Relaxed surfaces of Pb6Se5 (C2/m)

Miller indices refer to the conventional cell with roughly a = 7.5 Å, b = 12.9 Å, c = 7.5 Å, beta = 109.3°. A slab's termination, or an adsorbate's site, needn't be the most stable one. Unless it was free, the lattice is the bulk crystal's, which may come from another functional.

A (10-1) slab with N added as an adsorbate (1 N, 18 Pb and 15 Se atoms, net moment 0.5 μB), relaxed in RPBE with the first 22 atoms held:
34
Lattice="8.7842 0 0 0 13.1286 0 0 0 20.6946" pbc="T T F"
Se 2.251 2.391 5.932
Se 2.251 10.737 5.932
Se 6.489 2.162 6.01
Se 6.489 10.967 6.01
Pb 4.548 0 6.117
Pb 0.152 4.24 6.14
Pb 4.395 4.203 6.149
Pb 0.152 8.888 6.14
Pb 4.395 8.926 6.149
Se 2.034 6.564 6.18
Pb 8.771 0 7.457
Pb 2.21 6.564 9.036
Se 4.36 0 9.097
Pb 2.093 2.099 9.135
Pb 6.627 2.099 9.059
Se 4.36 4.44 9.097
Se 8.752 4.365 9.097
Se 4.36 8.689 9.097
Se 8.752 8.764 9.097
Pb 2.093 11.029 9.135
Pb 6.627 11.029 9.059
Pb 6.51 6.564 9.158
Pb 8.617 13.049 11.635
N 2.523 6.885 11.817
Se 6.54 6.514 11.933
Se 2.107 2.292 12.037
Se 6.587 2.085 12.11
Pb 8.573 4.026 12.135
Pb 3.762 4.965 12.139
Pb 0.655 8.156 12.123
Pb 4.198 8.529 12.111
Se 2.146 10.878 12.09
Se 6.576 11.016 12.075
Pb 4.447 12.875 12.138

A (10-1) slab with N added as an adsorbate (1 N, 18 Pb and 15 Se atoms, net moment 0.3 μB), relaxed in RPBE with the first 22 atoms held:
34
Lattice="8.7842 0 0 0 13.1286 0 0 0 20.6946" pbc="T T F"
Se 2.251 2.391 5.932
Se 2.251 10.737 5.932
Se 6.489 2.162 6.01
Se 6.489 10.967 6.01
Pb 4.548 0 6.117
Pb 0.152 4.24 6.14
Pb 4.395 4.203 6.149
Pb 0.152 8.888 6.14
Pb 4.395 8.926 6.149
Se 2.034 6.564 6.18
Pb 8.771 0 7.457
Pb 2.21 6.564 9.036
Se 4.36 0 9.097
Pb 2.093 2.099 9.135
Pb 6.627 2.099 9.059
Se 4.36 4.44 9.097
Se 8.752 4.365 9.097
Se 4.36 8.689 9.097
Se 8.752 8.764 9.097
Pb 2.093 11.029 9.135
Pb 6.627 11.029 9.059
Pb 6.51 6.564 9.158
N 7.968 13.121 9.543
Pb 8.443 13.123 11.767
Pb 4.27 4.249 12.035
Se 6.552 6.57 12.017
Pb 4.273 8.874 12.035
Pb 4.193 0 12.1
Pb 8.642 4.297 12.065
Pb 8.638 8.825 12.063
Se 2.143 2.13 12.16
Se 2.144 10.987 12.157
Se 6.479 2.413 12.32
Se 6.482 10.714 12.322

A (10-1) slab with N added as an adsorbate (1 N, 18 Pb and 15 Se atoms, net moment 0.8 μB), relaxed in RPBE with the first 22 atoms held:
34
Lattice="8.7842 0 0 0 13.1286 0 0 0 20.6946" pbc="T T F"
Se 2.251 2.391 5.932
Se 2.251 10.737 5.932
Se 6.489 2.162 6.01
Se 6.489 10.967 6.01
Pb 4.548 0 6.117
Pb 0.152 4.24 6.14
Pb 4.395 4.203 6.149
Pb 0.152 8.888 6.14
Pb 4.395 8.926 6.149
Se 2.034 6.564 6.18
Pb 8.771 0 7.457
Pb 2.21 6.564 9.036
Se 4.36 0 9.097
Pb 2.093 2.099 9.135
Pb 6.627 2.099 9.059
Se 4.36 4.44 9.097
Se 8.752 4.365 9.097
Se 4.36 8.689 9.097
Se 8.752 8.764 9.097
Pb 2.093 11.029 9.135
Pb 6.627 11.029 9.059
Pb 6.51 6.564 9.158
Pb 8.597 13.127 11.666
N 2.186 6.566 11.793
Se 6.545 6.565 11.921
Se 2.163 2.363 12.044
Se 2.167 10.77 12.041
Se 6.632 2.118 12.062
Pb 0.414 4.748 12.063
Pb 3.918 4.789 12.083
Pb 0.444 8.345 12.071
Pb 3.942 8.367 12.075
Se 6.62 11.013 12.063
Pb 4.682 -0.001 12.162

A (10-1) slab with N added as an adsorbate (1 N, 18 Pb and 15 Se atoms, net moment 1 μB), relaxed in RPBE with the first 22 atoms held:
34
Lattice="8.7842 0 0 0 13.1286 0 0 0 20.6946" pbc="T T F"
Se 2.251 2.391 5.932
Se 2.251 10.737 5.932
Se 6.489 2.162 6.01
Se 6.489 10.967 6.01
Pb 4.548 0 6.117
Pb 0.152 4.24 6.14
Pb 4.395 4.203 6.149
Pb 0.152 8.888 6.14
Pb 4.395 8.926 6.149
Se 2.034 6.564 6.18
Pb 8.771 0 7.457
Pb 2.21 6.564 9.036
Se 4.36 0 9.097
Pb 2.093 2.099 9.135
Pb 6.627 2.099 9.059
Se 4.36 4.44 9.097
Se 8.752 4.365 9.097
Se 4.36 8.689 9.097
Se 8.752 8.764 9.097
Pb 2.093 11.029 9.135
Pb 6.627 11.029 9.059
Pb 6.51 6.564 9.158
Pb 0.155 13.098 11.348
N 5.81 10.734 11.601
Pb 4.456 4.123 12.042
Se 6.597 6.759 12.009
Pb 0.162 8.58 12.016
Pb 4.476 8.933 12.011
Pb 8.774 4.191 12.071
Pb 4.575 12.709 12.065
Se 2.157 2.224 12.168
Se 2.161 11.104 12.181
Se 6.638 2.35 12.278
Se 7.324 10.773 12.763

A (10-1) slab with H added as an adsorbate (1 H, 18 Pb and 15 Se atoms, net moment 1 μB), relaxed in RPBE with the first 22 atoms held:
34
Lattice="8.7842 0 0 0 13.1286 0 0 0 20.6946" pbc="T T F"
Se 2.251 2.391 5.932
Se 2.251 10.737 5.932
Se 6.489 2.162 6.01
Se 6.489 10.967 6.01
Pb 4.548 0 6.117
Pb 0.152 4.24 6.14
Pb 4.395 4.203 6.149
Pb 0.152 8.888 6.14
Pb 4.395 8.926 6.149
Se 2.034 6.564 6.18
Pb 8.771 0 7.457
Pb 2.21 6.564 9.036
Se 4.36 0 9.097
Pb 2.093 2.099 9.135
Pb 6.627 2.099 9.059
Se 4.36 4.44 9.097
Se 8.752 4.365 9.097
Se 4.36 8.689 9.097
Se 8.752 8.764 9.097
Pb 2.093 11.029 9.135
Pb 6.627 11.029 9.059
Pb 6.51 6.564 9.158
Pb 0.088 13.068 11.322
H 1.469 7.012 11.625
Pb 4.414 4.145 12.026
Pb 8.668 4.215 12.045
Se 6.535 6.611 12.01
Pb 0.153 8.521 12.023
Pb 4.519 8.998 12.025
Pb 4.368 13.006 12.087
Se 2.068 2.204 12.166
Se 2.122 10.985 12.169
Se 6.476 11.011 12.216
Se 6.521 2.272 12.256

A (10-1) slab with H added as an adsorbate (1 H, 18 Pb and 15 Se atoms, net moment 0.9 μB), relaxed in RPBE with the first 22 atoms held:
34
Lattice="8.7842 0 0 0 13.1286 0 0 0 20.6946" pbc="T T F"
Se 2.251 2.391 5.932
Se 2.251 10.737 5.932
Se 6.489 2.162 6.01
Se 6.489 10.967 6.01
Pb 4.548 0 6.117
Pb 0.152 4.24 6.14
Pb 4.395 4.203 6.149
Pb 0.152 8.888 6.14
Pb 4.395 8.926 6.149
Se 2.034 6.564 6.18
Pb 8.771 0 7.457
Pb 2.21 6.564 9.036
Se 4.36 0 9.097
Pb 2.093 2.099 9.135
Pb 6.627 2.099 9.059
Se 4.36 4.44 9.097
Se 8.752 4.365 9.097
Se 4.36 8.689 9.097
Se 8.752 8.764 9.097
Pb 2.093 11.029 9.135
Pb 6.627 11.029 9.059
Pb 6.51 6.564 9.158
Pb 8.737 13.057 11.322
H 2.527 7.382 11.661
Pb 4.416 4.137 12.035
Pb 8.617 4.233 12.044
Se 6.583 6.565 12.007
Pb 4.057 8.675 12.003
Pb 8.586 8.923 12.038
Pb 4.253 13.042 12.072
Se 2.207 2.153 12.181
Se 2.156 10.969 12.202
Se 6.711 11.066 12.166
Se 6.578 2.275 12.27

A (10-1) slab with H added as an adsorbate (1 H, 18 Pb and 15 Se atoms), relaxed in RPBE with the first 22 atoms held:
34
Lattice="8.7842 0 0 0 13.1286 0 0 0 20.6946" pbc="T T F"
Se 2.251 2.391 5.932
Se 2.251 10.737 5.932
Se 6.489 2.162 6.01
Se 6.489 10.967 6.01
Pb 4.548 0 6.117
Pb 0.152 4.24 6.14
Pb 4.395 4.203 6.149
Pb 0.152 8.888 6.14
Pb 4.395 8.926 6.149
Se 2.034 6.564 6.18
Pb 8.771 0 7.457
Pb 2.21 6.564 9.036
Se 4.36 0 9.097
Pb 2.093 2.099 9.135
Pb 6.627 2.099 9.059
Se 4.36 4.44 9.097
Se 8.752 4.365 9.097
Se 4.36 8.689 9.097
Se 8.752 8.764 9.097
Pb 2.093 11.029 9.135
Pb 6.627 11.029 9.059
Pb 6.51 6.564 9.158
H 1.132 0.007 9.337
Pb 8.593 13.124 11.169
Pb 4.349 4.176 12.016
Pb 8.653 4.29 12.049
Se 6.624 6.564 12.01
Pb 8.656 8.838 12.048
Pb 4.35 8.954 12.016
Pb 4.221 0 12.11
Se 2.185 2.128 12.158
Se 6.555 2.352 12.216
Se 6.558 10.777 12.216
Se 2.185 11.001 12.159

A (10-1) slab with H added as an adsorbate (1 H, 18 Pb and 15 Se atoms, net moment 0.9 μB), relaxed in RPBE with the first 22 atoms held:
34
Lattice="8.7842 0 0 0 13.1286 0 0 0 20.6946" pbc="T T F"
Se 2.251 2.391 5.932
Se 2.251 10.737 5.932
Se 6.489 2.162 6.01
Se 6.489 10.967 6.01
Pb 4.548 0 6.117
Pb 0.152 4.24 6.14
Pb 4.395 4.203 6.149
Pb 0.152 8.888 6.14
Pb 4.395 8.926 6.149
Se 2.034 6.564 6.18
Pb 8.771 0 7.457
Pb 2.21 6.564 9.036
Se 4.36 0 9.097
Pb 2.093 2.099 9.135
Pb 6.627 2.099 9.059
Se 4.36 4.44 9.097
Se 8.752 4.365 9.097
Se 4.36 8.689 9.097
Se 8.752 8.764 9.097
Pb 2.093 11.029 9.135
Pb 6.627 11.029 9.059
Pb 6.51 6.564 9.158
Pb 0.032 13.111 11.172
Pb 4.379 4.158 12.046
Se 6.484 6.528 12.04
Pb 8.593 4.257 12.052
Pb 4.107 13.037 12.114
Se 2.069 2.139 12.182
Pb 4.167 9.014 12.159
Se 2.033 11.087 12.219
Se 6.533 2.348 12.267
Se 6.357 10.816 12.253
Pb 7.225 8.664 13.864
H 5.314 8.517 14.303

A (10-1) slab with H added as an adsorbate (1 H, 18 Pb and 15 Se atoms), relaxed in RPBE with the first 22 atoms held:
34
Lattice="8.7842 0 0 0 13.1286 0 0 0 20.6946" pbc="T T F"
Se 2.251 2.391 5.932
Se 2.251 10.737 5.932
Se 6.489 2.162 6.01
Se 6.489 10.967 6.01
Pb 4.548 0 6.117
Pb 0.152 4.24 6.14
Pb 4.395 4.203 6.149
Pb 0.152 8.888 6.14
Pb 4.395 8.926 6.149
Se 2.034 6.564 6.18
Pb 8.771 0 7.457
Pb 2.21 6.564 9.036
Se 4.36 0 9.097
Pb 2.093 2.099 9.135
Pb 6.627 2.099 9.059
Se 4.36 4.44 9.097
Se 8.752 4.365 9.097
Se 4.36 8.689 9.097
Se 8.752 8.764 9.097
Pb 2.093 11.029 9.135
Pb 6.627 11.029 9.059
Pb 6.51 6.564 9.158
H 8.742 1.152 9.271
Pb 0.005 12.971 11.145
Pb 4.354 4.17 12.033
Pb 8.643 4.241 12.049
Se 6.617 6.544 12.015
Pb 8.646 8.828 12.05
Pb 4.408 8.894 12.018
Pb 4.239 13.12 12.089
Se 2.183 2.095 12.174
Se 6.533 2.343 12.224
Se 2.206 10.961 12.182
Se 6.559 10.743 12.264

A (10-1) slab with C added as an adsorbate (1 C, 18 Pb and 15 Se atoms), relaxed in RPBE with the first 22 atoms held:
34
Lattice="8.7842 0 0 0 13.1286 0 0 0 20.6946" pbc="T T F"
Se 2.251 2.391 5.932
Se 2.251 10.737 5.932
Se 6.489 2.162 6.01
Se 6.489 10.967 6.01
Pb 4.548 0 6.117
Pb 0.152 4.24 6.14
Pb 4.395 4.203 6.149
Pb 0.152 8.888 6.14
Pb 4.395 8.926 6.149
Se 2.034 6.564 6.18
Pb 8.771 0 7.457
Pb 2.21 6.564 9.036
Se 4.36 0 9.097
Pb 2.093 2.099 9.135
Pb 6.627 2.099 9.059
Se 4.36 4.44 9.097
Se 8.752 4.365 9.097
Se 4.36 8.689 9.097
Se 8.752 8.764 9.097
Pb 2.093 11.029 9.135
Pb 6.627 11.029 9.059
Pb 6.51 6.564 9.158
Pb 8.575 13.117 11.607
C 2.146 6.561 11.784
Se 6.533 6.566 11.894
Se 6.618 2.085 12.016
Se 2.184 2.334 11.988
Se 2.181 10.792 11.989
Se 6.618 11.027 12.021
Pb 0.407 4.78 12.132
Pb 0.404 8.332 12.136
Pb 3.869 4.802 12.161
Pb 3.87 8.316 12.172
Pb 4.657 13.116 12.182

A (10-1) slab with C added as an adsorbate (1 C, 18 Pb and 15 Se atoms, net moment 0.3 μB), relaxed in RPBE with the first 22 atoms held:
34
Lattice="8.7842 0 0 0 13.1286 0 0 0 20.6946" pbc="T T F"
Se 2.251 2.391 5.932
Se 2.251 10.737 5.932
Se 6.489 2.162 6.01
Se 6.489 10.967 6.01
Pb 4.548 0 6.117
Pb 0.152 4.24 6.14
Pb 4.395 4.203 6.149
Pb 0.152 8.888 6.14
Pb 4.395 8.926 6.149
Se 2.034 6.564 6.18
Pb 8.771 0 7.457
Pb 2.21 6.564 9.036
Se 4.36 0 9.097
Pb 2.093 2.099 9.135
Pb 6.627 2.099 9.059
Se 4.36 4.44 9.097
Se 8.752 4.365 9.097
Se 4.36 8.689 9.097
Se 8.752 8.764 9.097
Pb 2.093 11.029 9.135
Pb 6.627 11.029 9.059
Pb 6.51 6.564 9.158
Pb 8.566 13.05 11.629
C 2.364 6.752 11.693
Se 6.551 6.496 11.909
Se 2.106 2.271 12
Se 2.184 10.882 12.033
Se 6.548 11.01 12.033
Se 6.605 2.103 12.057
Pb 8.603 4.113 12.123
Pb 4.039 8.426 12.131
Pb 3.685 4.903 12.225
Pb 0.533 8.09 12.191
Pb 4.423 12.875 12.16

A (10-1) slab with C added as an adsorbate (1 C, 18 Pb and 15 Se atoms), relaxed in RPBE with the first 22 atoms held:
34
Lattice="8.7842 0 0 0 13.1286 0 0 0 20.6946" pbc="T T F"
Se 2.251 2.391 5.932
Se 2.251 10.737 5.932
Se 6.489 2.162 6.01
Se 6.489 10.967 6.01
Pb 4.548 0 6.117
Pb 0.152 4.24 6.14
Pb 4.395 4.203 6.149
Pb 0.152 8.888 6.14
Pb 4.395 8.926 6.149
Se 2.034 6.564 6.18
Pb 8.771 0 7.457
Pb 2.21 6.564 9.036
Se 4.36 0 9.097
Pb 2.093 2.099 9.135
Pb 6.627 2.099 9.059
Se 4.36 4.44 9.097
Se 8.752 4.365 9.097
Se 4.36 8.689 9.097
Se 8.752 8.764 9.097
Pb 2.093 11.029 9.135
Pb 6.627 11.029 9.059
Pb 6.51 6.564 9.158
Pb 0.016 0.004 11.561
Se 6.906 6.566 12.001
Pb 4.193 0.003 12.063
Se 2.024 1.973 12.129
Pb 8.627 4.135 12.129
Pb 8.628 8.996 12.129
Se 2.025 11.163 12.127
Se 6.329 2.641 12.485
Se 6.333 10.493 12.481
C 5.224 6.564 12.92
Pb 4.353 4.539 13.409
Pb 4.359 8.591 13.405

A (10-1) slab with Pb4Se5 beyond the crystal's formula (46 Pb and 40 Se atoms), relaxed in r2SCAN+rVV10:
86
Lattice="12.7505 0 0 0 17.1016 0 0 0 23.5926" pbc="T T F"
Se 10.308 6.224 7.079
Pb 12.56 12.773 7.146
Se 2.263 6.259 7.215
Se 1.992 2.016 7.331
Se 10.542 2.012 7.297
Pb 12.549 4.022 7.259
Pb 8.374 8.403 7.302
Se 1.979 10.439 7.348
Se 10.615 10.485 7.292
Se 10.465 14.8 7.278
Se 2.15 14.912 7.284
Pb 8.455 4.148 7.374
Pb 4.118 4.179 7.386
Pb 12.68 8.425 7.442
Pb 4.236 8.549 7.399
Pb 8.343 12.703 7.449
Pb 4.109 16.883 7.365
Pb 4.509 12.482 7.478
Se 6.296 14.754 7.529
Pb 12.565 16.879 7.482
Se 6.284 6.27 7.573
Pb 1.898 6.573 10.04
Pb 6.264 10.736 10.047
Se 12.677 12.772 9.978
Pb 10.754 15.12 10.046
Pb 10.597 1.84 10.1
Pb 10.731 6.614 10.086
Se 8.411 8.501 10.097
Pb 10.641 10.566 10.133
Pb 1.88 15.016 10.105
Pb 2.05 1.992 10.171
Se 4.083 4.151 10.213
Se 8.567 4.188 10.213
Se 12.676 4.257 10.175
Se 4.19 8.478 10.193
Pb 1.941 10.57 10.16
Se 4.018 12.738 10.215
Se 8.533 12.694 10.234
Se 4.204 17.046 10.197
Pb 6.367 14.879 10.317
Pb 6.34 6.318 10.361
Pb 6.451 2.138 10.523
Se 8.418 17.015 10.457
Pb 12.675 4.454 13.069
Se 10.708 6.679 13.136
Pb 0.035 0.274 13.232
Pb 0.008 8.814 13.276
Se 6.45 2.335 13.417
Se 2.292 2.441 13.379
Se 10.558 2.404 13.379
Pb 4.325 4.6 13.421
Se 2.171 6.648 13.396
Se 2.357 10.955 13.378
Se 10.593 10.999 13.359
Pb 4.434 13.124 13.433
Se 2.185 15.215 13.399
Pb 8.528 4.752 13.493
Pb 8.372 8.574 13.547
Pb 4.495 8.678 13.488
Pb 0.111 12.958 13.546
Pb 8.484 13.128 13.459
Se 10.714 15.193 13.496
Pb 8.395 17.079 13.507
Pb 4.477 0.019 13.553
Se 6.449 10.921 13.615
Se 0.092 0.322 16.02
Pb 6.561 6.815 16.111
Se 0.08 8.94 16.064
Pb 10.783 10.991 16.144
Pb 1.867 11.211 16.115
Pb 2.257 2.413 16.207
Pb 10.671 2.444 16.219
Pb 2.266 6.81 16.227
Se 4.396 13.254 16.244
Pb 2.139 15.144 16.194
Pb 6.445 15.269 16.15
Pb 6.576 2.57 16.333
Se 4.383 4.576 16.262
Se 8.584 4.58 16.295
Se 4.225 8.781 16.308
Se 8.661 8.894 16.314
Se 8.511 13.209 16.3
Pb 10.752 15.29 16.291
Se 4.112 0.333 16.377
Pb 6.566 10.92 16.446
Se 8.817 0.368 16.513

A (10-1) slab with Pb2 beyond the crystal's formula (50 Pb and 40 Se atoms), relaxed in r2SCAN+rVV10:
90
Lattice="12.7505 0 0 0 17.1016 0 0 0 29.4635" pbc="T T F"
Pb 6.366 13.726 8.514
Pb 6.368 2.291 10.078
Pb 6.371 10.578 10.104
Se 8.575 12.897 10.15
Se 4.213 0.138 10.187
Se 8.53 0.139 10.19
Se 4.108 4.399 10.199
Se 8.635 4.398 10.201
Se 4.215 8.582 10.233
Se 8.53 8.583 10.236
Se 4.161 12.892 10.152
Pb 2.082 6.498 10.33
Pb 10.661 6.5 10.331
Pb 2.121 15.059 10.324
Pb 10.62 15.058 10.322
Pb 6.37 6.375 10.438
Pb 1.906 10.544 10.414
Pb 10.837 10.542 10.412
Pb 1.835 2.027 10.454
Pb 10.896 2.037 10.453
Se 12.745 12.878 10.513
Se 12.747 4.328 10.704
Pb 6.37 15.435 10.953
Se 6.37 2.338 12.904
Se 6.371 10.796 12.928
Pb 12.749 0.204 12.979
Pb 4.456 4.613 13
Pb 8.292 4.607 13.003
Pb -0.001 8.86 12.964
Pb 4.309 0.144 13.103
Pb 8.432 0.141 13.104
Se 2.052 6.599 13.137
Se 10.69 6.598 13.139
Pb 4.377 8.567 13.089
Pb 8.368 8.569 13.093
Se 2.375 10.881 13.148
Se 10.366 10.877 13.146
Pb 4.467 13.072 13.096
Pb 8.281 13.071 13.099
Se 2.127 15.089 13.111
Se 10.613 15.09 13.11
Se 2.264 2.249 13.203
Se 10.475 2.25 13.203
Pb 12.748 12.926 13.325
Pb 12.749 4.429 13.535
Pb 6.377 15.061 15.928
Pb 6.378 6.563 16.138
Se 4.111 0.139 16.26
Se 8.65 0.138 16.26
Se 4 8.608 16.315
Se 8.76 8.612 16.318
Se 4.323 12.891 16.327
Se 8.435 12.891 16.325
Pb 2.066 2.244 16.361
Pb 10.694 2.247 16.359
Se 4.248 4.401 16.353
Se 8.512 4.399 16.354
Pb 1.908 6.417 16.368
Pb 10.845 6.418 16.365
Pb 1.999 10.923 16.375
Pb 10.757 10.92 16.371
Pb 6.377 2.184 16.485
Se 0.004 8.693 16.535
Pb 6.376 10.629 16.5
Pb 1.919 14.877 16.464
Pb 10.834 14.883 16.461
Se 0.005 0.05 16.559
Pb 0.005 4.055 18.511
Se 6.379 15.162 18.759
Pb 4.54 0.361 19.01
Pb 8.229 0.351 19.011
Se 6.381 6.611 18.951
Pb 4.469 8.946 19.05
Pb 0.006 13.114 19.026
Pb 4.255 4.43 19.14
Pb 8.506 4.432 19.141
Pb 8.288 8.948 19.052
Pb 4.293 12.992 19.134
Pb 8.465 12.99 19.132
Se 2.161 10.907 19.231
Se 10.596 10.907 19.227
Se 2.162 2.25 19.276
Se 10.596 2.249 19.274
Se 2.214 6.598 19.311
Se 10.55 6.592 19.314
Se 2.267 15.091 19.264
Se 10.491 15.092 19.263
Pb 0.007 0.097 19.386
Pb 0.004 8.911 19.359
Pb 0.01 5.764 20.949

A (10-1) slab with Pb4Se2 beyond the crystal's formula (52 Pb and 42 Se atoms), relaxed in r2SCAN+rVV10:
94
Lattice="12.7505 0 0 0 17.1016 0 0 0 29.5104" pbc="T T F"
Se 2.682 10.628 7.234
Pb 4.851 8.99 7.7
Pb 4.928 12.155 7.685
Pb 2.001 10.626 10.14
Se 4.136 4.203 10.23
Se 8.412 4.23 10.249
Pb 6.289 6.29 10.156
Se 8.465 8.52 10.18
Se 8.381 12.74 10.235
Pb 6.317 14.926 10.154
Se 4.088 17.062 10.157
Pb 2.102 2.009 10.254
Pb 10.477 10.579 10.273
Se 8.49 17.065 10.254
Pb 10.52 2.058 10.361
Pb 1.784 6.102 10.42
Pb 10.805 6.09 10.429
Se 3.976 8.452 10.357
Pb 6.291 10.568 10.432
Se 4.122 12.811 10.354
Pb 1.755 14.746 10.406
Pb 10.828 14.677 10.414
Se 12.614 17.001 10.433
Pb 6.303 1.981 10.479
Se 12.665 8.443 10.454
Pb 4.366 0.11 13.031
Pb 12.656 4.351 12.999
Se 6.27 6.425 12.969
Pb 12.719 12.921 12.984
Se 6.277 14.947 12.979
Pb 8.181 0.168 13.065
Se 2.005 2.127 13.07
Pb 4.25 4.224 13.075
Pb 8.276 4.158 13.086
Pb 8.36 8.576 13.061
Se 10.561 10.676 13.079
Pb 8.383 12.783 13.104
Se 10.496 2.13 13.152
Se 2.137 6.332 13.182
Se 10.401 6.409 13.183
Se 2.116 10.669 13.242
Se 10.463 14.88 13.176
Se 2.126 14.984 13.172
Pb 12.739 8.546 13.261
Pb 4.428 8.88 13.26
Pb 4.384 12.528 13.263
Pb 12.704 17.058 13.35
Pb 6.387 2.249 16.249
Pb 6.422 10.839 16.16
Pb 1.991 15.37 16.248
Se 4.259 0.127 16.268
Pb 1.947 1.916 16.25
Se 8.724 4.387 16.328
Se 4.238 4.464 16.329
Se 4.249 12.914 16.339
Se 8.662 13.018 16.335
Se 8.565 0.12 16.431
Pb 10.766 2.219 16.449
Pb 2.126 6.572 16.435
Pb 10.85 6.637 16.425
Se 4.37 8.669 16.441
Se 8.629 8.666 16.358
Pb 10.944 10.628 16.445
Pb 10.742 15.114 16.406
Se 0.105 4.371 16.541
Pb 6.47 6.445 16.511
Pb 2.009 10.686 16.479
Se 0.099 12.95 16.531
Pb 6.407 14.977 16.527
Pb 0.072 8.815 19.032
Pb 0.084 0.228 19.079
Se 6.46 2.353 19.057
Pb 4.592 4.693 19.091
Pb 8.321 4.706 19.081
Pb 8.606 8.737 19.149
Se 6.511 10.896 19.077
Pb 4.621 13.151 19.105
Pb 8.297 13.221 19.096
Pb 8.648 0.216 19.237
Se 2.4 2.344 19.154
Se 2.253 15.087 19.156
Se 10.661 2.276 19.33
Se 2.239 6.592 19.28
Se 10.714 6.566 19.261
Pb 4.273 8.787 19.257
Se 10.636 10.833 19.256
Se 10.745 15.157 19.276
Pb 4.374 0.169 19.371
Pb 0.086 4.506 19.354
Se 2.287 10.835 19.353
Pb 0.058 12.971 19.356
Pb 1.524 1.805 21.81
Pb 1.447 15.742 21.825
Se 3.693 0.168 22.276

A (10-1) slab with Pb4Se5 beyond the crystal's formula (22 Pb and 20 Se atoms), relaxed in r2SCAN+rVV10:
42
Lattice="8.5508 0 0 0 12.7505 0 0 0 23.5926" pbc="T T F"
Se 2.167 2.265 7.229
Se 2.365 10.321 7.182
Pb 4.351 12.378 7.192
Se 6.623 1.892 7.337
Se 6.515 10.526 7.251
Pb 0.023 4.107 7.372
Pb 4.181 4.22 7.408
Pb 4.257 8.345 7.432
Pb 0.01 12.489 7.473
Se 2.201 6.276 7.568
Pb 6.53 1.906 10.136
Pb 2.058 2.015 10.139
Pb 1.867 10.633 10.073
Pb 6.654 10.613 10.071
Se 4.239 12.629 10.147
Se 4.307 3.978 10.227
Se 8.517 4.172 10.22
Se 4.276 8.514 10.277
Pb 2.148 6.352 10.363
Se 8.521 8.354 10.386
Pb 6.349 6.464 10.551
Pb 4.161 12.662 13.042
Pb 8.361 0.023 13.23
Se 1.989 10.772 13.207
Se 6.234 10.612 13.315
Se 1.992 2.203 13.373
Se 6.203 2.397 13.366
Se 6.271 6.496 13.445
Pb 8.452 4.361 13.454
Pb 3.98 4.469 13.457
Pb 0.092 8.493 13.519
Pb 3.855 8.512 13.522
Se 8.308 0.099 16.025
Pb 1.949 6.637 16.12
Pb 6.328 2.156 16.184
Pb 1.936 2.268 16.221
Pb 6.252 10.781 16.161
Se 3.886 4.483 16.256
Se 3.995 8.6 16.341
Se 8.343 4.11 16.364
Pb 6.158 6.747 16.401
Se 8.145 8.805 16.411

A (10-1) slab with Pb2Se5 beyond the crystal's formula (44 Pb and 40 Se atoms), relaxed in r2SCAN+rVV10:
84
Lattice="12.7505 0 0 0 17.1016 0 0 0 23.5926" pbc="T T F"
Se 2.289 6.229 7.145
Se 10.33 6.197 7.06
Pb 8.502 8.331 7.242
Pb 4.169 8.386 7.194
Pb 12.687 12.792 7.211
Se 2.265 14.773 7.156
Se 10.595 1.95 7.275
Pb 4.149 4.143 7.348
Se 1.998 10.441 7.253
Se 10.664 10.45 7.319
Se 10.444 14.727 7.321
Se 1.935 1.908 7.437
Pb 12.604 3.963 7.365
Pb 8.451 4.152 7.431
Pb 4.244 12.839 7.43
Pb 8.444 12.803 7.401
Se 6.277 6.167 7.514
Pb 12.745 8.435 7.47
Pb 4.09 16.81 7.546
Se 6.376 14.843 7.563
Pb 12.504 16.942 7.569
Pb 1.901 6.667 10.05
Se 8.375 8.444 10.034
Se 4.241 8.464 9.971
Se 12.736 12.725 10.035
Pb 10.698 1.739 10.106
Pb 2.044 10.508 10.102
Pb 10.794 15.213 10.098
Se 4.087 4.052 10.159
Se 8.581 4.262 10.24
Pb 10.621 6.494 10.183
Pb 10.687 10.574 10.163
Se 8.497 12.578 10.196
Se 4.154 12.702 10.248
Pb 2.073 1.933 10.298
Se 12.739 4.258 10.252
Pb 6.352 6.305 10.337
Pb 6.341 14.835 10.366
Se 4.237 16.99 10.39
Se 8.49 17 10.425
Pb 6.369 2.061 10.465
Pb 6.223 10.7 10.694
Pb 0.152 12.994 12.898
Pb 0.006 4.531 13.127
Se 2.139 6.704 13.202
Se 10.636 6.693 13.168
Pb 0.034 8.858 13.226
Pb 0.023 0.287 13.255
Se 6.387 2.334 13.341
Pb 4.302 4.659 13.295
Se 2.221 10.991 13.344
Pb 8.505 0.098 13.409
Se 10.545 2.33 13.353
Se 2.288 2.54 13.434
Se 10.628 11.116 13.397
Pb 8.439 13.119 13.429
Pb 8.427 4.853 13.487
Pb 8.331 8.481 13.495
Pb 4.331 13.185 13.491
Pb 4.475 17.026 13.543
Se 6.389 10.969 13.557
Se 2.134 15.229 13.622
Se 10.751 15.25 13.559
Pb 6.621 6.751 16.024
Pb 2.286 6.884 16.047
Se 0 8.85 16.03
Se 0.098 0.425 16.079
Pb 6.381 15.259 16.122
Pb 2.227 2.449 16.245
Pb 10.675 2.44 16.162
Pb 6.521 2.629 16.227
Se 4.44 4.684 16.155
Pb 2.131 10.854 16.163
Pb 10.681 10.89 16.192
Se 8.531 4.642 16.317
Se 8.681 8.967 16.271
Se 8.462 13.243 16.273
Se 4.377 13.253 16.339
Se 4.086 0.363 16.448
Se 4.11 8.92 16.436
Pb 6.438 10.901 16.382
Pb 2.206 15.307 16.398
Pb 10.624 15.362 16.35
Se 8.796 0.395 16.533
